Relaxed point defects in AlVTi2O6 (R3)

Each is one defect in a periodic cell, named by the atoms that it adds and removes. Nearby atoms may have rearranged, and its site needn't be the most stable one. Unless it was free, the lattice is the bulk crystal's, which may come from another functional.

One O vacancy (Al12O71Ti24V12), relaxed in r2SCAN:
119
Lattice="-4.9031 -2.9815 -9.043 -5.0928 -5.6749 9.0561 2.6807 18.5794 -22.4764" pbc="T T T"
O -2.942 14.331 -28.004
O -4.035 12.766 -25.799
O -1.361 14.28 -25.813
Ti -2.3 12.692 -24.965
O -2.979 11.483 -23.496
O -0.493 15.818 -23.485
V -4.824 11.359 -22.601
Al -2.317 12.801 -22.204
O -4.058 9.919 -21.318
O -1.395 11.433 -21.308
O -1.588 14.251 -21.275
O 1.094 15.765 -21.298
Ti -2.333 9.843 -20.472
Ti 0.15 14.181 -20.449
Ti -4.836 11.432 -19.892
O -5.639 6.857 -19.051
O -3.022 8.634 -19.004
O -5.899 10.044 -18.992
O -3.152 11.191 -19.015
O -0.528 12.967 -18.979
V -4.867 8.508 -18.109
V -2.383 12.841 -18.087
Al -4.833 5.613 -17.741
Al -2.345 9.952 -17.72
Al 0.142 14.297 -17.7
O -3.928 4.241 -16.834
O -6.464 5.543 -16.829
O -4.109 7.065 -16.802
O -1.437 8.58 -16.818
O -3.975 9.872 -16.808
O -1.621 11.404 -16.778
O 1.054 12.928 -16.791
Ti -2.377 6.992 -15.97
Ti 0.115 11.337 -15.957
Ti -7.362 4.281 -15.427
Ti -4.872 8.61 -15.401
Ti -2.382 12.955 -15.383
O -5.677 4.012 -14.548
O -3.044 5.779 -14.498
O -5.937 7.193 -14.496
O -3.184 8.344 -14.53
O -0.568 10.129 -14.483
O -3.447 11.53 -14.482
O -0.701 12.693 -14.507
V -4.894 5.663 -13.608
V -2.414 9.997 -13.594
Al -4.868 2.77 -13.243
Al -2.353 7.092 -13.218
Al 0.107 11.447 -13.204
O -3.958 1.397 -12.335
O -6.499 2.695 -12.329
O -4.136 4.221 -12.303
O -1.421 5.725 -12.335
O -3.993 7.028 -12.303
O -1.648 8.559 -12.285
O 1.019 10.076 -12.296
O -1.522 11.37 -12.288
Ti -4.885 -0.186 -11.481
Ti -2.401 4.154 -11.475
Ti 0.084 8.49 -11.452
Ti -7.393 1.432 -10.925
Ti -4.906 5.769 -10.906
Ti -2.422 10.103 -10.886
O -5.582 -1.403 -10.024
O -8.462 0.006 -10.023
O -5.715 1.165 -10.041
O -3.091 2.941 -10.001
O -5.971 4.346 -9.999
O -3.22 5.503 -10.029
O -0.6 7.273 -9.988
O -3.488 8.685 -9.979
V -7.43 -1.532 -9.135
V -4.94 2.816 -9.111
V -2.446 7.153 -9.09
Al -4.916 -0.087 -8.73
Al -2.415 4.254 -8.716
O -6.676 -2.973 -7.831
O -4.006 -1.459 -7.829
O -6.548 -0.163 -7.831
O -4.214 1.362 -7.779
O -1.499 2.897 -7.803
O -4.049 4.185 -7.809
O -1.692 5.714 -7.782
Ti -4.953 -3.046 -7.002
Ti 0.037 5.627 -6.953
Ti -2.504 1.259 -6.932
Ti -7.442 -1.424 -6.426
Ti -4.961 2.924 -6.408
O -5.746 -1.679 -5.565
O -8.501 -2.844 -5.523
O -6.007 1.496 -5.506
O -3.273 2.65 -5.53
O -0.642 4.43 -5.478
O -3.525 5.838 -5.483
V -4.852 -0.024 -4.699
V -7.469 -4.378 -4.638
V -2.49 4.314 -4.595
Al -4.953 -2.923 -4.245
Al -2.433 1.457 -4.192
O -6.577 -3.004 -3.334
O -4.209 -1.47 -3.32
O -1.564 0.042 -3.326
O -4.072 1.338 -3.319
O -1.724 2.888 -3.268
Ti -2.489 -1.555 -2.479
Ti -7.472 -4.26 -1.925
Ti -4.984 0.076 -1.924
O -8.54 -5.684 -1.011
O -5.795 -4.536 -1.043
O -6.043 -1.347 -1.004
O -3.303 -0.198 -1.037
V -5.019 -2.881 -0.112
Al -2.501 -1.444 0.274
O -6.626 -5.859 1.195
O -4.126 -1.516 1.191
Ti -5.058 -2.791 2.587
O -6.118 -4.216 3.526
O -3.352 -3.047 3.468
O -4.17 -4.363 5.69
